Relaxed structures: Pm-3m Ni3Ge(100) on Pm-3m LaAlO3(100)

5 cells of Ni3Ge(100) on 4 of LaAlO3(100), with [02-1] along [010]; the film is strained by −4.2% and −4.2% in the plane and +4.0% along its normal. The learned potential PET-MAD placed the film on the substrate, for up to three pairs of terminations. DFT then relaxed up to 6 Å on each side of the interface, with the rest of the substrate held and the rest of the film rigid, and the same atoms of each slab alone.

The interface (20 Al, 20 Ge, 20 La, 60 Ni and 60 O atoms), relaxed in r2SCAN+rVV10:
180
Lattice="7.5497 0 0 0 7.5497 0 0 0 46.08" pbc="T T F"
O 0.111 2.016 6.797
O 3.663 2.019 6.795
O 0.109 5.532 6.796
O 3.662 5.53 6.796
O 5.662 7.549 6.808
Al 5.663 1.917 6.85
O 5.663 3.774 6.897
Al 5.663 5.633 6.851
Al 1.887 1.713 6.956
Al 1.886 5.838 6.956
O 1.888 0 7.086
La 3.849 0.001 8.677
La 7.475 0.002 8.677
O 5.661 1.831 8.693
O 1.887 2.134 8.7
La 3.841 3.777 8.671
La 7.483 3.776 8.671
O 1.887 5.41 8.699
O 5.661 5.715 8.693
O 1.886 7.548 10.466
Al 1.888 1.913 10.583
O 3.782 1.868 10.581
Al 5.662 1.879 10.601
O 7.543 1.874 10.581
O 5.661 3.774 10.551
Al 1.888 5.634 10.583
O 3.781 5.678 10.58
Al 5.662 5.668 10.601
O 7.543 5.672 10.581
O 5.666 7.549 10.611
O 1.892 3.774 10.717
La 0 0 12.463
La 3.775 0 12.463
O 1.887 1.887 12.463
O 5.662 1.887 12.463
La 0 3.775 12.463
La 3.775 3.775 12.463
O 1.887 5.662 12.463
O 5.662 5.662 12.463
O 1.887 0 14.351
O 5.662 0 14.351
O 0 1.887 14.351
Al 1.887 1.887 14.351
O 3.775 1.887 14.351
Al 5.662 1.887 14.351
O 1.887 3.775 14.351
O 5.662 3.775 14.351
O 0 5.662 14.351
Al 1.887 5.662 14.351
O 3.775 5.662 14.351
Al 5.662 5.662 14.351
La 0 0 16.238
La 3.775 0 16.238
O 1.887 1.887 16.238
O 5.662 1.887 16.238
La 0 3.775 16.238
La 3.775 3.775 16.238
O 1.887 5.662 16.238
O 5.662 5.662 16.238
O 1.887 0 18.126
O 5.662 0 18.126
O 0 1.887 18.126
Al 1.887 1.887 18.126
O 3.775 1.887 18.126
Al 5.662 1.887 18.126
O 1.887 3.775 18.126
O 5.662 3.775 18.126
O 0 5.662 18.126
Al 1.887 5.662 18.126
O 3.775 5.662 18.126
Al 5.662 5.662 18.126
La 7.538 0.002 20.009
O 5.681 1.856 20.022
O 1.863 1.969 20.013
La 0 3.773 20.014
La 3.775 3.776 20.014
O 1.913 5.582 20.013
O 5.643 5.695 20.022
La 3.787 7.547 20.009
O 1.886 0.001 21.705
Al 1.889 1.869 21.891
O 3.78 1.891 21.866
Al 5.653 1.895 21.925
O 5.66 3.775 21.886
Al 1.886 5.682 21.891
Al 5.672 5.655 21.925
O 7.545 5.657 21.865
O 5.664 0 21.991
O 7.534 1.898 21.95
O 1.889 3.776 22.017
O 3.79 5.657 21.95
O 1.925 1.676 23.748
O 1.848 5.875 23.748
La 3.697 0.005 23.77
La 0.062 3.783 23.798
La 3.717 3.768 23.797
La 0.078 7.547 23.768
O 5.563 1.976 23.873
O 5.762 5.574 23.871
O 1.89 3.777 25.599
Ni 5.587 1.752 25.748
Ni 5.734 5.809 25.745
Ni 2.93 2.24 26.544
Ni 0.85 5.319 26.546
Ni 7.039 0.202 26.624
Ni 0.444 2.773 26.584
Ni 3.337 4.783 26.584
Ni 4.28 7.353 26.628
Ni 1.884 0.01 26.728
Ni 5.669 3.782 26.695
Ni 6.383 2.154 28.278
Ni 4.946 5.408 28.277
Ge 1.123 1.463 28.418
Ge 4.16 3.089 28.38
Ge 7.17 4.474 28.383
Ge 2.654 6.101 28.412
Ge 5.663 0.007 28.549
Ni 3.398 0.871 28.512
Ni 1.89 3.781 28.457
Ni 0.379 6.693 28.511
Ni 0.348 3.014 30.226
Ni 5.664 3.781 30.181
Ni 3.43 4.549 30.225
Ni 1.889 0.006 30.296
Ni 7.178 0.753 30.26
Ni 4.915 1.548 30.277
Ni 2.627 2.299 30.298
Ni 1.151 5.265 30.297
Ni 6.412 6.015 30.277
Ni 4.149 6.809 30.259
Ge 5.664 0.007 32.105
Ni 3.399 0.762 32.105
Ge 1.134 1.517 32.105
Ni 6.419 2.272 32.105
Ge 4.154 3.027 32.105
Ni 1.889 3.782 32.105
Ge 7.174 4.537 32.105
Ni 4.909 5.292 32.105
Ge 2.644 6.047 32.105
Ni 0.379 6.802 32.105
Ni 1.889 0.007 33.937
Ni 7.174 0.762 33.937
Ni 4.909 1.517 33.937
Ni 2.644 2.272 33.937
Ni 0.379 3.027 33.937
Ni 5.664 3.782 33.937
Ni 3.399 4.537 33.937
Ni 1.134 5.292 33.937
Ni 6.419 6.047 33.937
Ni 4.154 6.802 33.937
Ge 5.663 0.006 35.751
Ni 3.397 0.762 35.761
Ge 1.133 1.516 35.751
Ni 6.417 2.272 35.761
Ge 4.153 3.026 35.751
Ni 1.888 3.782 35.761
Ge 7.173 4.536 35.751
Ni 4.907 5.292 35.761
Ge 2.643 6.046 35.751
Ni 0.378 6.802 35.761
Ni 1.889 0.008 37.591
Ni 7.175 0.764 37.589
Ni 4.909 1.518 37.591
Ni 2.645 2.274 37.589
Ni 0.379 3.028 37.591
Ni 5.665 3.784 37.589
Ni 3.399 4.538 37.591
Ni 1.135 5.294 37.589
Ni 6.419 6.048 37.591
Ni 4.155 6.804 37.589
Ge 5.666 0.007 39.393
Ni 3.401 0.762 39.397
Ge 1.137 1.517 39.393
Ni 6.421 2.272 39.397
Ge 4.157 3.027 39.393
Ni 1.891 3.782 39.397
Ge 7.176 4.537 39.393
Ni 4.911 5.292 39.397
Ge 2.647 6.047 39.393
Ni 0.381 6.802 39.397

The strained slab of Pm-3m Ni3Ge(100) alone (20 Ge and 60 Ni atoms), relaxed in r2SCAN+rVV10:
80
Lattice="7.5497 0 0 0 7.5497 0 0 0 25.92" pbc="T T F"
Ni 1.889 0.008 6.557
Ni 7.174 0.763 6.557
Ni 4.909 1.518 6.557
Ni 2.644 2.273 6.557
Ni 0.379 3.028 6.557
Ni 5.664 3.783 6.557
Ni 3.399 4.538 6.557
Ni 1.134 5.293 6.557
Ni 6.419 6.048 6.557
Ni 4.154 6.803 6.557
Ge 5.664 0.008 8.324
Ge 1.134 1.518 8.324
Ge 4.154 3.028 8.324
Ge 7.174 4.538 8.324
Ge 2.644 6.048 8.324
Ni 3.399 0.763 8.355
Ni 6.419 2.273 8.355
Ni 1.889 3.783 8.355
Ni 4.909 5.293 8.355
Ni 0.379 6.803 8.355
Ni 1.889 0.008 10.184
Ni 7.174 0.763 10.184
Ni 4.909 1.518 10.184
Ni 2.644 2.273 10.184
Ni 0.379 3.028 10.184
Ni 5.664 3.783 10.184
Ni 3.399 4.538 10.184
Ni 1.134 5.293 10.184
Ni 6.419 6.048 10.184
Ni 4.154 6.803 10.184
Ge 5.664 0.008 12.022
Ni 3.399 0.763 12.022
Ge 1.134 1.518 12.022
Ni 6.419 2.273 12.022
Ge 4.154 3.028 12.022
Ni 1.889 3.783 12.022
Ge 7.174 4.538 12.022
Ni 4.909 5.293 12.022
Ge 2.644 6.048 12.022
Ni 0.379 6.803 12.022
Ni 1.889 0.008 13.854
Ni 7.174 0.763 13.854
Ni 4.909 1.518 13.854
Ni 2.644 2.273 13.854
Ni 0.379 3.028 13.854
Ni 5.664 3.783 13.854
Ni 3.399 4.538 13.854
Ni 1.134 5.293 13.854
Ni 6.419 6.048 13.854
Ni 4.154 6.803 13.854
Ge 5.663 0.007 15.668
Ni 3.398 0.763 15.678
Ge 1.134 1.517 15.668
Ni 6.418 2.273 15.678
Ge 4.154 3.027 15.668
Ni 1.888 3.783 15.678
Ge 7.173 4.537 15.668
Ni 4.908 5.293 15.678
Ge 2.644 6.047 15.668
Ni 0.378 6.803 15.678
Ni 1.889 0.009 17.509
Ni 7.175 0.765 17.507
Ni 4.909 1.519 17.509
Ni 2.645 2.275 17.507
Ni 0.379 3.029 17.509
Ni 5.665 3.785 17.507
Ni 3.399 4.539 17.509
Ni 1.135 5.295 17.507
Ni 6.419 6.048 17.509
Ni 4.155 6.804 17.507
Ge 5.667 0.008 19.31
Ni 3.401 0.763 19.314
Ge 1.137 1.518 19.31
Ni 6.421 2.273 19.314
Ge 4.157 3.028 19.31
Ni 1.891 3.783 19.314
Ge 7.177 4.538 19.31
Ni 4.911 5.293 19.314
Ge 2.647 6.048 19.31
Ni 0.381 6.803 19.314

The interface (20 Al, 20 Ge, 20 La, 60 Ni and 60 O atoms), relaxed in r2SCAN+rVV10:
180
Lattice="7.5497 0 0 0 7.5497 0 0 0 48" pbc="T T F"
O 5.663 3.775 7.433
O 1.887 1.883 8.738
La 3.934 3.773 8.726
La 7.397 3.777 8.724
O 1.878 5.673 8.739
O 5.656 1.515 8.887
O 5.662 6.032 8.888
La 3.807 -0.001 9.006
La 7.521 7.549 9.006
O 5.663 3.773 10.518
O 1.889 0 10.704
O 0 1.873 10.719
Al 1.887 1.929 10.669
O 3.774 1.874 10.722
Al 5.662 1.863 10.748
Al 1.886 5.62 10.67
O 0 5.674 10.724
O 3.774 5.673 10.72
Al 5.662 5.685 10.749
O 1.887 3.775 10.804
O 5.662 7.548 11.01
La 0.033 0.003 12.642
La 3.739 0.002 12.641
O 1.886 1.855 12.618
O 5.664 2.01 12.62
La 0.015 3.777 12.611
La 3.756 3.777 12.61
O 5.661 5.537 12.619
O 1.888 5.694 12.618
O 1.887 0 14.507
O 5.662 0 14.507
O 0 1.887 14.507
Al 1.887 1.887 14.507
O 3.775 1.887 14.507
Al 5.662 1.887 14.507
O 1.887 3.775 14.507
O 5.662 3.775 14.507
O 0 5.662 14.507
Al 1.887 5.662 14.507
O 3.775 5.662 14.507
Al 5.662 5.662 14.507
La 0 0 16.394
La 3.775 0 16.394
O 1.887 1.887 16.394
O 5.662 1.887 16.394
La 0 3.775 16.394
La 3.775 3.775 16.394
O 1.887 5.662 16.394
O 5.662 5.662 16.394
O 1.887 0 18.282
O 5.662 0 18.282
O 0 1.887 18.282
Al 1.887 1.887 18.282
O 3.775 1.887 18.282
Al 5.662 1.887 18.282
O 1.887 3.775 18.282
O 5.662 3.775 18.282
O 0 5.662 18.282
Al 1.887 5.662 18.282
O 3.775 5.662 18.282
Al 5.662 5.662 18.282
La 0 0 20.169
La 3.775 0 20.169
O 1.887 1.887 20.169
O 5.662 1.887 20.169
La 0 3.775 20.169
La 3.775 3.775 20.169
O 1.887 5.662 20.169
O 5.662 5.662 20.169
O 1.989 0 22.02
Al 1.893 1.88 22.048
O 5.772 3.775 21.978
Al 1.892 5.668 22.045
O 7.542 1.782 22.062
Al 5.657 1.914 22.067
O 3.778 1.986 22.056
O 1.804 3.773 22.071
O 3.78 5.562 22.059
Al 5.657 5.635 22.071
O 7.541 5.767 22.061
O 5.563 0 22.18
La 0.042 0.009 23.933
O 1.878 1.845 23.942
La 0.031 3.768 23.936
O 1.875 5.698 23.928
La 3.753 0.002 23.98
O 5.636 2.111 24.005
La 3.745 3.767 23.966
O 5.637 5.437 24.024
O 5.889 0.005 25.618
O 3.767 1.661 25.764
Al 5.672 1.776 25.838
Al 1.867 1.887 25.824
O 7.529 2.164 25.777
O 2.143 3.783 25.781
O 7.526 5.352 25.807
Al 1.873 5.656 25.774
O 3.764 5.9 25.793
O 1.597 7.531 25.833
Al 5.674 5.793 25.863
Ni 7.134 2.477 27.748
Ni 4.988 3.447 27.702
Ni 2.651 4.008 27.718
Ni 0.274 4.857 27.709
Ni 3.493 6.393 27.739
Ni 1.109 7.218 27.743
Ni 6.231 0.237 27.849
Ni 4.006 1.303 27.75
Ni 1.796 1.865 28.217
Ni 5.653 5.562 28.184
Ge 1.869 5.631 29.439
Ni 5.586 1.842 29.626
Ni 2.659 0.229 29.685
Ge 0.252 1.064 29.683
Ge 3.374 2.6 29.718
Ni 1.052 3.505 29.688
Ge 6.382 4.024 29.701
Ni 3.994 4.808 29.688
Ni 7.257 6.368 29.698
Ge 4.865 7.15 29.691
Ni 1.833 1.836 31.428
Ni 5.617 5.604 31.432
Ni 6.376 0.314 31.517
Ni 4.107 1.081 31.52
Ni 7.127 2.582 31.511
Ni 4.861 3.348 31.522
Ni 2.579 4.103 31.542
Ni 3.356 6.348 31.538
Ni 1.115 7.121 31.527
Ni 0.329 4.872 31.552
Ni 2.597 0.324 33.354
Ge 0.332 1.079 33.354
Ni 5.617 1.834 33.354
Ge 3.352 2.589 33.354
Ni 1.087 3.344 33.354
Ge 6.372 4.099 33.354
Ni 4.107 4.854 33.354
Ge 1.842 5.609 33.354
Ni 7.127 6.364 33.354
Ge 4.862 7.119 33.354
Ni 6.372 0.324 35.187
Ni 4.107 1.079 35.187
Ni 1.842 1.834 35.187
Ni 7.127 2.589 35.187
Ni 4.862 3.344 35.187
Ni 2.597 4.099 35.187
Ni 0.332 4.854 35.187
Ni 5.617 5.609 35.187
Ni 3.352 6.364 35.187
Ni 1.087 7.119 35.187
Ni 2.596 0.324 37.011
Ge 0.332 1.079 37.001
Ni 5.615 1.834 37.011
Ge 3.351 2.588 37.001
Ni 1.086 3.344 37.011
Ge 6.371 4.098 37.001
Ni 4.106 4.854 37.011
Ge 1.841 5.608 37.001
Ni 7.125 6.364 37.011
Ge 4.861 7.118 37.001
Ni 6.373 0.326 38.839
Ni 4.107 1.08 38.841
Ni 1.843 1.836 38.839
Ni 7.127 2.59 38.841
Ni 4.863 3.346 38.839
Ni 2.597 4.1 38.841
Ni 0.333 4.856 38.839
Ni 5.617 5.61 38.841
Ni 3.353 6.366 38.839
Ni 1.087 7.12 38.841
Ni 2.599 0.325 40.647
Ge 0.335 1.079 40.643
Ni 5.619 1.835 40.647
Ge 3.355 2.589 40.643
Ni 1.089 3.345 40.647
Ge 6.375 4.099 40.643
Ni 4.109 4.854 40.647
Ge 1.845 5.609 40.643
Ni 7.129 6.364 40.647
Ge 4.864 7.119 40.643

The interface (20 Al, 20 Ge, 20 La, 60 Ni and 60 O atoms), relaxed in r2SCAN+rVV10:
180
Lattice="7.5497 0 0 0 7.5497 0 0 0 46.08" pbc="T T F"
Al 5.663 1.917 6.706
O 0.111 2.016 6.653
O 3.663 2.019 6.651
O 0.109 5.532 6.652
O 3.662 5.53 6.652
Al 5.663 5.633 6.707
O 5.662 7.549 6.664
Al 1.887 1.713 6.812
O 5.663 3.774 6.753
Al 1.886 5.838 6.813
O 1.888 0 6.942
La 3.849 0.001 8.533
La 7.475 0.002 8.533
O 5.661 1.831 8.549
La 3.841 3.777 8.527
La 7.483 3.776 8.528
O 5.661 5.715 8.549
O 1.887 2.134 8.556
O 1.887 5.41 8.555
O 1.886 7.548 10.322
Al 1.888 1.913 10.439
O 3.782 1.868 10.437
O 7.543 1.874 10.437
O 5.661 3.774 10.407
Al 1.888 5.634 10.439
O 3.781 5.678 10.436
O 7.543 5.672 10.437
Al 5.662 1.879 10.458
Al 5.662 5.668 10.457
O 5.666 7.549 10.467
O 1.892 3.774 10.573
La 0 0 12.32
La 3.775 0 12.32
O 1.887 1.887 12.32
O 5.662 1.887 12.32
La 0 3.775 12.32
La 3.775 3.775 12.32
O 1.887 5.662 12.32
O 5.662 5.662 12.32
O 1.887 0 14.207
O 5.662 0 14.207
O 0 1.887 14.207
Al 1.887 1.887 14.207
O 3.775 1.887 14.207
Al 5.662 1.887 14.207
O 1.887 3.775 14.207
O 5.662 3.775 14.207
O 0 5.662 14.207
Al 1.887 5.662 14.207
O 3.775 5.662 14.207
Al 5.662 5.662 14.207
La 0 0 16.095
La 3.775 0 16.095
O 1.887 1.887 16.095
O 5.662 1.887 16.095
La 0 3.775 16.095
La 3.775 3.775 16.095
O 1.887 5.662 16.095
O 5.662 5.662 16.095
O 1.887 0 17.982
O 5.662 0 17.982
O 0 1.887 17.982
Al 1.887 1.887 17.982
O 3.775 1.887 17.982
Al 5.662 1.887 17.982
O 1.887 3.775 17.982
O 5.662 3.775 17.982
O 0 5.662 17.982
Al 1.887 5.662 17.982
O 3.775 5.662 17.982
Al 5.662 5.662 17.982
La 3.792 0.002 19.857
La 7.535 0.002 19.86
O 5.665 1.837 19.873
O 1.89 2 19.873
La 0.003 3.777 19.867
La 3.776 3.778 19.865
O 1.894 5.555 19.874
O 5.66 5.717 19.874
O 1.891 0.005 21.52
O 5.664 3.78 21.657
O 5.669 0.002 21.839
O 0.006 1.898 21.764
Al 1.889 1.872 21.758
O 3.778 1.889 21.766
Al 5.67 1.909 21.783
Al 5.668 5.648 21.787
O 0.003 5.658 21.76
Al 1.89 5.687 21.761
O 3.779 5.666 21.778
O 1.895 3.78 21.951
La 0.051 0.014 23.59
La 3.736 0.003 23.573
O 1.891 1.585 23.616
La 3.796 3.757 23.65
O 1.872 5.987 23.614
O 5.672 2.02 23.668
La 0.004 3.796 23.662
O 5.681 5.539 23.686
O 1.962 3.813 25.236
Ni 2.452 5.087 26.644
Ge 1.631 2.643 26.66
Ni 0.824 0.383 26.791
Ge 6.141 1.093 26.767
Ni 3.925 1.861 26.835
Ni 6.858 3.33 26.835
Ge 0.074 5.641 26.83
Ni 5.33 6.4 26.751
Ge 3.109 7.257 26.846
Ge 4.641 4.118 26.886
Ni 0.874 4.128 28.53
Ni 4.636 0.348 28.644
Ni 2.354 1.129 28.633
Ni 0.099 1.868 28.633
Ni 3.083 3.38 28.56
Ni 6.139 4.89 28.627
Ni 3.863 5.64 28.619
Ni 1.605 6.403 28.598
Ni 6.875 7.154 28.609
Ni 5.371 2.612 28.672
Ni 2.346 4.881 30.441
Ni 0.849 0.353 30.451
Ge 6.14 1.117 30.477
Ni 3.862 1.87 30.469
Ge 1.601 2.628 30.46
Ni 6.899 3.394 30.455
Ge 4.61 4.133 30.457
Ge 0.101 5.645 30.452
Ni 5.381 6.394 30.467
Ge 3.113 7.152 30.46
Ni 4.623 0.358 32.298
Ni 2.358 1.113 32.298
Ni 0.093 1.868 32.298
Ni 5.378 2.623 32.298
Ni 3.113 3.378 32.298
Ni 0.848 4.133 32.298
Ni 6.133 4.888 32.298
Ni 3.868 5.643 32.298
Ni 1.603 6.397 32.298
Ni 6.888 7.152 32.298
Ni 0.848 0.358 34.13
Ge 6.133 1.113 34.13
Ni 3.868 1.868 34.13
Ge 1.603 2.623 34.13
Ni 6.888 3.378 34.13
Ge 4.623 4.133 34.13
Ni 2.358 4.888 34.13
Ge 0.093 5.643 34.13
Ni 5.378 6.397 34.13
Ge 3.113 7.152 34.13
Ni 4.621 0.359 35.952
Ni 2.357 1.114 35.954
Ni 0.091 1.869 35.952
Ni 5.376 2.624 35.954
Ni 3.111 3.379 35.952
Ni 0.847 4.134 35.954
Ni 6.131 4.889 35.952
Ni 3.866 5.644 35.954
Ni 1.601 6.399 35.952
Ni 6.886 7.154 35.954
Ni 0.848 0.359 37.779
Ge 6.133 1.114 37.781
Ni 3.868 1.869 37.779
Ge 1.603 2.624 37.781
Ni 6.888 3.379 37.779
Ge 4.623 4.134 37.781
Ni 2.358 4.889 37.779
Ge 0.093 5.644 37.781
Ni 5.378 6.399 37.779
Ge 3.113 7.154 37.781
Ni 4.623 0.358 39.547
Ni 2.36 1.113 39.546
Ni 0.093 1.868 39.547
Ni 5.379 2.623 39.546
Ni 3.113 3.378 39.547
Ni 0.85 4.133 39.546
Ni 6.133 4.888 39.547
Ni 3.869 5.643 39.546
Ni 1.603 6.398 39.547
Ni 6.889 7.153 39.546

The strained slab of Pm-3m Ni3Ge(100) alone (20 Ge and 60 Ni atoms), relaxed in r2SCAN+rVV10:
80
Lattice="7.5497 0 0 0 7.5497 0 0 0 25.92" pbc="T T F"
Ni 0.864 0.379 6.557
Ge 6.149 1.133 6.568
Ni 3.884 1.888 6.557
Ge 1.619 2.643 6.569
Ni 6.904 3.399 6.558
Ge 4.64 4.152 6.569
Ni 2.375 4.906 6.557
Ge 0.11 5.663 6.57
Ni 5.395 6.417 6.558
Ge 3.129 7.172 6.569
Ni 4.638 0.378 8.384
Ni 2.374 1.133 8.385
Ni 0.109 1.888 8.385
Ni 5.394 2.643 8.384
Ni 3.129 3.397 8.385
Ni 0.864 4.153 8.385
Ni 6.149 4.908 8.386
Ni 3.884 5.662 8.384
Ni 1.619 6.418 8.384
Ni 6.904 7.173 8.385
Ni 0.864 0.377 10.225
Ge 6.149 1.133 10.238
Ni 3.884 1.887 10.225
Ge 1.619 2.642 10.238
Ni 6.904 3.397 10.225
Ge 4.639 4.152 10.238
Ni 2.374 4.908 10.225
Ge 0.109 5.662 10.238
Ni 5.393 6.418 10.225
Ge 3.129 7.172 10.238
Ni 4.638 0.378 12.067
Ni 2.374 1.133 12.067
Ni 0.109 1.887 12.067
Ni 5.393 2.642 12.067
Ni 3.128 3.397 12.067
Ni 0.864 4.152 12.067
Ni 6.148 4.907 12.067
Ni 3.884 5.662 12.067
Ni 1.619 6.417 12.067
Ni 6.903 7.172 12.067
Ni 0.864 0.378 13.899
Ge 6.148 1.133 13.899
Ni 3.884 1.887 13.899
Ge 1.619 2.642 13.899
Ni 6.903 3.397 13.899
Ge 4.638 4.152 13.899
Ni 2.374 4.907 13.899
Ge 0.109 5.662 13.899
Ni 5.393 6.417 13.899
Ge 3.128 7.172 13.899
Ni 4.637 0.379 15.721
Ni 2.372 1.134 15.723
Ni 0.107 1.889 15.721
Ni 5.392 2.644 15.723
Ni 3.127 3.398 15.721
Ni 0.862 4.154 15.723
Ni 6.147 4.908 15.721
Ni 3.882 5.664 15.723
Ni 1.617 6.418 15.721
Ni 6.902 7.174 15.723
Ni 0.864 0.379 17.547
Ni 3.884 1.889 17.547
Ni 6.904 3.399 17.547
Ni 2.374 4.909 17.547
Ni 5.394 6.419 17.547
Ge 6.149 1.134 17.55
Ge 1.619 2.644 17.55
Ge 4.639 4.154 17.55
Ge 0.109 5.663 17.55
Ge 3.129 7.173 17.55
Ni 4.639 0.378 19.316
Ni 2.375 1.133 19.315
Ni 0.109 1.888 19.316
Ni 5.395 2.643 19.315
Ni 3.129 3.398 19.316
Ni 0.865 4.153 19.315
Ni 6.149 4.908 19.316
Ni 3.885 5.663 19.315
Ni 1.619 6.418 19.316
Ni 6.905 7.173 19.315
